Relaxed surfaces of Sb (R-3m)

Miller indices refer to the conventional cell with roughly a = 4.3 Å, c = 11.3 Å. A slab's termination, or an adsorbate's site, needn't be the most stable one. Unless it was free, the lattice is the bulk crystal's, which may come from another functional.

A (0001) slab (Sb4), relaxed in RPBE:
4
Lattice="4.3403 0 0 -2.1702 3.7588 0 0 0 19.6911" pbc="T T F"
Sb 0 0 7.05
Sb 2.17 1.253 8.599
Sb 0 2.506 11.092
Sb 0 0 12.641

A (0001) slab with H added as an adsorbate (HSb12), relaxed in RPBE with the first 6 atoms held:
13
Lattice="0 7.5176 0 -6.5105 3.7588 0 0 0 19.6911" pbc="T T F"
Sb 0 0 5.8
Sb -2.17 3.759 5.8
Sb -4.34 7.518 5.8
Sb -2.17 1.253 7.349
Sb -4.34 5.012 7.349
Sb 0 5.012 7.349
Sb -2.39 6.138 9.827
Sb -0.092 2.422 9.991
Sb -4.459 9.986 9.991
Sb -2.278 3.738 11.436
Sb -4.412 7.435 11.436
Sb -6.297 3.882 11.788
H -4.907 4.685 12.554

A (0001) slab with OH added as an adsorbate (HOSb12), relaxed in RPBE with the first 6 atoms held:
14
Lattice="0 7.5176 0 -6.5105 3.7588 0 0 0 19.6911" pbc="T T F"
Sb 0 0 5.8
Sb -2.17 3.759 5.8
Sb -4.34 7.518 5.8
Sb -2.17 1.253 7.349
Sb -4.34 5.012 7.349
Sb 0 5.012 7.349
Sb -2.266 6.216 9.921
Sb -0.069 2.44 9.968
Sb -4.438 10.006 9.969
Sb -2.247 3.747 11.451
Sb -4.394 7.466 11.452
Sb -6.347 3.86 11.747
O -4.782 4.764 12.879
H -4.97 4.654 13.828

A (0001) slab (Sb12), relaxed in RPBE with the first 6 atoms held:
12
Lattice="0 7.5176 0 -6.5105 3.7588 0 0 0 19.6911" pbc="T T F"
Sb 0 0 5.8
Sb -2.17 3.759 5.8
Sb -4.34 7.518 5.8
Sb -2.17 1.253 7.349
Sb -4.34 5.012 7.349
Sb 0 5.012 7.349
Sb -4.342 2.508 10.005
Sb -0.002 2.508 10.005
Sb -2.173 6.266 10.005
Sb -0.003 0.002 11.562
Sb -2.172 3.761 11.562
Sb -4.343 7.52 11.562
